Relaxed structures: P-3m1 Sc2C(0001) on P42/mbc PdSe(001)

15 cells of Sc2C(0001) on 1 of PdSe(001), with [25-70] along [100]; the film is strained by −0.8% and −4.6% in the plane and +0.4% along its normal. The learned potential PET-MAD placed the film on the substrate, for up to three pairs of terminations. DFT then relaxed up to 6 Å on each side of the interface, with the rest of the substrate held and the rest of the film rigid, and the same atoms of each slab alone.

The interface (45 C, 84 Pd, 90 Sc and 84 Se atoms), relaxed in r2SCAN+rVV10:
303
Lattice="11.6486 0 0 0 11.6486 0 0 0 51.84" pbc="T T F"
Pd 10.362 0.346 6.806
Pd 1.305 11.258 6.82
Pd 8.45 2.613 7.171
Pd 3.193 8.982 7.184
Se 1.117 4.652 7.895
Se 7.827 4.783 7.927
Se 3.822 6.82 7.948
Se 10.528 6.954 7.904
Se 2.097 1.542 7.966
Se 9.543 10.087 7.968
Se 6.909 1.041 8.108
Se 4.728 10.583 8.083
Se 4.578 3.84 8.215
Pd 10.295 4.548 8.161
Pd 1.351 7.054 8.177
Se 7.072 7.784 8.213
Pd 4.485 1.405 8.276
Pd 7.15 10.222 8.257
Se 10.492 2.104 8.353
Se 1.147 9.497 8.36
Pd 2.668 4.202 9.762
Pd 6.356 4.334 9.845
Pd 8.984 7.452 9.764
Pd 0.622 1.546 9.932
Pd 8.55 1.649 9.863
Pd 5.296 7.303 9.853
Pd 3.091 9.992 9.854
Pd 11.021 10.093 9.933
Se 4.518 3.783 11.385
Se 7.135 7.867 11.387
Se 10.388 2.063 11.465
Se 1.26 9.584 11.465
Se 6.963 1.124 11.595
Pd 4.521 1.325 11.562
Pd 10.325 4.515 11.608
Se 1.119 4.692 11.566
Se 10.53 6.956 11.568
Pd 1.322 7.13 11.605
Pd 7.124 10.322 11.571
Se 4.683 10.523 11.584
Se 2.105 1.283 11.812
Se 7.883 4.546 11.776
Se 3.765 7.102 11.779
Se 9.54 10.367 11.815
Pd 10.135 0.525 13.346
Pd 7.484 2.697 13.346
Pd 1.66 3.127 13.346
Pd 4.311 5.299 13.346
Pd 7.338 6.35 13.346
Pd 9.989 8.522 13.346
Pd 4.165 8.951 13.346
Pd 1.513 11.123 13.346
Se 2.063 1.281 14.928
Se 7.888 4.544 14.928
Se 3.761 7.105 14.928
Se 9.585 10.368 14.928
Se 6.948 1.124 15.103
Pd 4.51 1.314 15.103
Pd 10.335 4.51 15.103
Se 1.124 4.7 15.103
Se 10.525 6.948 15.103
Pd 1.314 7.138 15.103
Pd 7.138 10.335 15.103
Se 4.7 10.525 15.103
Se 10.368 2.063 15.278
Se 4.544 3.761 15.278
Se 7.105 7.888 15.278
Se 1.281 9.585 15.278
Pd 0.525 1.513 16.859
Pd 8.522 1.66 16.859
Pd 2.697 4.165 16.859
Pd 6.35 4.311 16.859
Pd 5.299 7.338 16.859
Pd 8.951 7.484 16.859
Pd 3.127 9.989 16.859
Pd 11.123 10.135 16.859
Se 10.368 2.063 18.44
Se 4.544 3.761 18.44
Se 7.105 7.888 18.44
Se 1.281 9.585 18.44
Se 6.948 1.124 18.616
Pd 4.51 1.314 18.616
Pd 10.335 4.51 18.616
Se 1.124 4.7 18.616
Se 10.525 6.948 18.616
Pd 1.314 7.138 18.616
Pd 7.138 10.335 18.616
Se 4.7 10.525 18.616
Se 2.063 1.281 18.791
Se 7.888 4.544 18.791
Se 3.761 7.105 18.791
Se 9.585 10.368 18.791
Pd 10.135 0.525 20.372
Pd 7.484 2.697 20.372
Pd 1.66 3.127 20.372
Pd 4.311 5.299 20.372
Pd 7.338 6.35 20.372
Pd 9.989 8.522 20.372
Pd 4.165 8.951 20.372
Pd 1.513 11.123 20.372
Se 2.063 1.281 21.953
Se 7.888 4.544 21.953
Se 3.761 7.105 21.953
Se 9.585 10.368 21.953
Se 6.948 1.124 22.128
Pd 4.51 1.314 22.128
Pd 10.335 4.51 22.128
Se 1.124 4.7 22.128
Se 10.525 6.948 22.128
Pd 1.314 7.138 22.128
Pd 7.138 10.335 22.128
Se 4.7 10.525 22.128
Se 10.368 2.063 22.304
Se 4.544 3.761 22.304
Se 7.105 7.888 22.304
Se 1.281 9.585 22.304
Pd 0.525 1.513 23.885
Pd 8.522 1.66 23.885
Pd 2.697 4.165 23.885
Pd 6.35 4.311 23.885
Pd 5.299 7.338 23.885
Pd 8.951 7.484 23.885
Pd 3.127 9.989 23.885
Pd 11.123 10.135 23.885
Se 4.55 3.684 25.413
Se 7.099 7.903 25.431
Se 1.267 9.582 25.435
Se 10.349 2.047 25.469
Pd 7.115 10.353 25.481
Se 1.059 4.667 25.634
Pd 1.262 7.135 25.607
Pd 10.25 4.517 25.701
Se 10.496 6.978 25.719
Se 3.693 7.072 25.663
Se 9.549 10.382 25.744
Se 4.674 10.501 25.721
Se 6.939 1.148 25.769
Pd 4.468 1.296 25.777
Se 2.001 1.329 25.896
Se 7.806 4.694 25.865
Pd 8.324 2.675 27.108
Pd 3.984 5.177 27.221
Pd 1.14 11.187 27.292
Pd 10.18 0.49 27.353
Pd 7.596 6.573 27.421
Pd 9.894 8.664 27.377
Pd 4.141 8.76 27.372
Pd 1.6 3.191 27.47
Pd 7.919 10.265 28.113
Se 3.481 6.946 28.759
Pd 4.488 1.467 29.177
Pd 1.142 7.233 29.196
Pd 6.605 2.994 29.347
Pd 10.436 4.824 29.286
Se 2.003 1.715 29.448
Se 10.557 2.394 29.374
Se 4.391 4.008 29.447
Se 1.249 4.782 29.404
Se 7.987 4.973 29.447
Pd 5.713 6.146 29.431
Se 0.939 9.655 29.388
Pd 2.871 11.121 29.379
Se 6.38 0.027 29.477
Pd 8.458 1.238 29.492
Se 10.325 7.34 29.467
Se 7.243 8.174 29.483
Se 9.796 10.751 29.644
Se 4.439 9.4 29.726
Sc 3.114 5.417 31.537
Sc 2.376 8.594 31.542
Sc 7.77 10.121 31.53
Sc 0.73 3.068 31.591
Sc 9.276 3.81 31.635
Sc 11.639 6.172 31.605
Sc 8.52 6.943 31.556
Sc 5.461 7.794 31.613
Sc 10.893 9.289 31.566
Sc 10.064 0.785 31.699
Sc 6.949 1.568 31.729
Sc 3.841 2.355 31.668
Sc 6.213 4.648 31.677
Sc 4.678 10.971 31.706
Sc 1.54 11.631 31.658
C 1.301 4.888 32.834
C 9.84 5.659 32.832
C 3.624 7.238 32.777
C 0.543 8 32.812
C 9.057 8.783 32.791
C 8.275 0.25 32.93
C 2.044 1.794 32.898
C 10.606 2.582 32.924
C 7.503 3.358 32.945
C 4.381 4.159 32.895
C 6.735 6.475 32.897
C 5.971 9.607 32.869
C 2.844 10.361 32.903
C 11.388 11.102 32.864
C 5.151 1.084 32.959
Sc 1.833 6.704 34.042
Sc 10.364 7.48 34.049
Sc 0.256 1.261 34.132
Sc 2.571 3.614 34.1
Sc 11.142 4.388 34.102
Sc 8.045 5.175 34.121
Sc 4.914 5.964 34.097
Sc 7.28 8.282 34.072
Sc 4.159 9.04 34.088
Sc 1.039 9.789 34.093
Sc 9.582 10.554 34.093
Sc 3.342 0.511 34.162
Sc 8.806 2.046 34.177
Sc 5.677 2.875 34.175
Sc 6.48 11.375 34.151
Sc 8.275 0.256 37.169
Sc 5.168 1.032 37.169
Sc 2.062 1.809 37.169
Sc 10.604 2.585 37.169
Sc 7.498 3.362 37.169
Sc 4.392 4.138 37.169
Sc 1.285 4.915 37.169
Sc 9.828 5.692 37.169
Sc 6.721 6.468 37.169
Sc 3.615 7.245 37.169
Sc 0.509 8.021 37.169
Sc 9.051 8.798 37.169
Sc 5.945 9.575 37.169
Sc 2.839 10.351 37.169
Sc 11.381 11.128 37.169
C 3.362 0.506 38.423
C 0.256 1.283 38.423
C 8.798 2.059 38.423
C 5.692 2.836 38.423
C 2.586 3.612 38.423
C 11.128 4.389 38.423
C 8.022 5.166 38.423
C 4.915 5.942 38.423
C 1.809 6.719 38.423
C 10.352 7.495 38.423
C 7.245 8.272 38.423
C 4.139 9.048 38.423
C 1.033 9.825 38.423
C 9.575 10.602 38.423
C 6.469 11.378 38.423
Sc 10.098 0.76 39.675
Sc 6.992 1.537 39.675
Sc 3.886 2.313 39.675
Sc 0.779 3.09 39.675
Sc 9.322 3.867 39.675
Sc 6.215 4.643 39.675
Sc 3.109 5.42 39.675
Sc 0.003 6.196 39.675
Sc 8.545 6.973 39.675
Sc 5.439 7.75 39.675
Sc 2.332 8.526 39.675
Sc 10.875 9.303 39.675
Sc 7.768 10.079 39.675
Sc 4.662 10.856 39.675
Sc 1.556 11.632 39.675
Sc 6.096 0.094 42.653
Sc 2.99 0.87 42.653
Sc 11.532 1.647 42.653
Sc 8.426 2.423 42.653
Sc 5.319 3.2 42.653
Sc 2.213 3.976 42.653
Sc 10.756 4.753 42.653
Sc 7.649 5.53 42.653
Sc 4.543 6.306 42.653
Sc 1.437 7.083 42.653
Sc 9.979 7.859 42.653
Sc 6.873 8.636 42.653
Sc 3.766 9.412 42.653
Sc 0.66 10.189 42.653
Sc 9.202 10.966 42.653
C 1.187 0.343 43.931
C 9.729 1.12 43.931
C 6.623 1.896 43.931
C 3.516 2.673 43.931
C 0.41 3.449 43.931
C 8.952 4.226 43.931
C 5.846 5.003 43.931
C 2.74 5.779 43.931
C 11.282 6.556 43.931
C 8.176 7.332 43.931
C 5.069 8.109 43.931
C 1.963 8.885 43.931
C 10.505 9.662 43.931
C 7.399 10.438 43.931
C 4.293 11.215 43.931
Sc 7.923 0.596 45.143
Sc 4.817 1.373 45.143
Sc 1.711 2.149 45.143
Sc 10.253 2.926 45.143
Sc 7.147 3.702 45.143
Sc 4.04 4.479 45.143
Sc 0.934 5.255 45.143
Sc 9.476 6.032 45.143
Sc 6.37 6.809 45.143
Sc 3.264 7.585 45.143
Sc 0.158 8.362 45.143
Sc 8.7 9.138 45.143
Sc 5.594 9.915 45.143
Sc 2.487 10.692 45.143
Sc 11.03 11.468 45.143

The strained slab of P-3m1 Sc2C(0001) alone (45 C and 90 Sc atoms), relaxed in r2SCAN+rVV10:
135
Lattice="11.6486 0 0 0 11.6486 0 0 0 26.88" pbc="T T F"
Sc 1.353 0.144 6.708
Sc 9.895 0.92 6.708
Sc 6.789 1.697 6.708
Sc 3.683 2.474 6.708
Sc 0.576 3.25 6.708
Sc 9.119 4.027 6.708
Sc 6.012 4.803 6.708
Sc 2.906 5.58 6.708
Sc 11.448 6.356 6.708
Sc 8.342 7.133 6.708
Sc 5.236 7.91 6.708
Sc 2.13 8.686 6.708
Sc 10.672 9.463 6.708
Sc 7.565 10.239 6.708
Sc 4.459 11.016 6.708
C 8.093 0.393 7.855
C 4.987 1.169 7.855
C 1.881 1.946 7.855
C 10.423 2.723 7.855
C 7.317 3.499 7.855
C 4.21 4.276 7.855
C 1.104 5.052 7.855
C 9.646 5.829 7.855
C 6.54 6.605 7.855
C 3.434 7.382 7.855
C 0.327 8.159 7.855
C 8.87 8.935 7.855
C 5.763 9.712 7.855
C 2.657 10.488 7.855
C 11.199 11.265 7.855
Sc 3.174 0.653 9.184
Sc 0.068 1.429 9.184
Sc 8.61 2.206 9.184
Sc 5.504 2.982 9.184
Sc 2.397 3.759 9.184
Sc 10.94 4.535 9.184
Sc 7.833 5.312 9.184
Sc 4.727 6.089 9.184
Sc 1.621 6.865 9.184
Sc 10.163 7.642 9.184
Sc 7.057 8.418 9.184
Sc 3.95 9.195 9.184
Sc 0.844 9.971 9.184
Sc 9.386 10.748 9.184
Sc 6.28 11.525 9.184
Sc 7.924 0.558 12.186
Sc 4.817 1.335 12.186
Sc 1.711 2.111 12.186
Sc 10.253 2.888 12.186
Sc 7.147 3.665 12.186
Sc 4.041 4.441 12.186
Sc 0.934 5.218 12.186
Sc 9.477 5.994 12.186
Sc 6.371 6.771 12.186
Sc 3.264 7.547 12.186
Sc 0.158 8.324 12.186
Sc 8.7 9.101 12.186
Sc 5.594 9.877 12.186
Sc 2.488 10.654 12.186
Sc 11.03 11.43 12.186
C 6.118 0.032 13.441
C 3.011 0.809 13.441
C 11.554 1.585 13.441
C 8.447 2.362 13.441
C 5.341 3.138 13.441
C 2.235 3.915 13.441
C 10.777 4.692 13.441
C 7.671 5.468 13.441
C 4.565 6.245 13.441
C 1.458 7.021 13.441
C 10.001 7.798 13.441
C 6.894 8.574 13.441
C 3.788 9.351 13.441
C 0.682 10.128 13.441
C 9.224 10.904 13.441
Sc 1.205 0.286 14.692
Sc 9.747 1.063 14.692
Sc 6.641 1.839 14.692
Sc 3.535 2.616 14.692
Sc 0.428 3.393 14.692
Sc 8.971 4.169 14.692
Sc 5.864 4.946 14.692
Sc 2.758 5.722 14.692
Sc 11.3 6.499 14.692
Sc 8.194 7.276 14.692
Sc 5.088 8.052 14.692
Sc 1.982 8.829 14.692
Sc 10.524 9.605 14.692
Sc 7.418 10.382 14.692
Sc 4.311 11.158 14.692
Sc 5.745 0.396 17.67
Sc 2.639 1.173 17.67
Sc 11.181 1.949 17.67
Sc 8.075 2.726 17.67
Sc 4.969 3.502 17.67
Sc 1.862 4.279 17.67
Sc 10.405 5.056 17.67
Sc 7.298 5.832 17.67
Sc 4.192 6.609 17.67
Sc 1.086 7.385 17.67
Sc 9.628 8.162 17.67
Sc 6.522 8.938 17.67
Sc 3.416 9.715 17.67
Sc 0.309 10.492 17.67
Sc 8.851 11.268 17.67
C 0.836 0.646 18.949
C 9.378 1.422 18.949
C 6.272 2.199 18.949
C 3.165 2.975 18.949
C 0.059 3.752 18.949
C 8.601 4.529 18.949
C 5.495 5.305 18.949
C 2.389 6.082 18.949
C 10.931 6.858 18.949
C 7.825 7.635 18.949
C 4.718 8.411 18.949
C 1.612 9.188 18.949
C 10.155 9.964 18.949
C 7.048 10.741 18.949
C 3.942 11.518 18.949
Sc 10.679 0.122 20.161
Sc 7.572 0.899 20.161
Sc 4.466 1.675 20.161
Sc 1.36 2.452 20.161
Sc 9.902 3.228 20.161
Sc 6.796 4.005 20.161
Sc 3.689 4.782 20.161
Sc 0.583 5.558 20.161
Sc 9.126 6.335 20.161
Sc 6.019 7.111 20.161
Sc 2.913 7.888 20.161
Sc 11.455 8.664 20.161
Sc 8.349 9.441 20.161
Sc 5.243 10.218 20.161
Sc 2.136 10.994 20.161
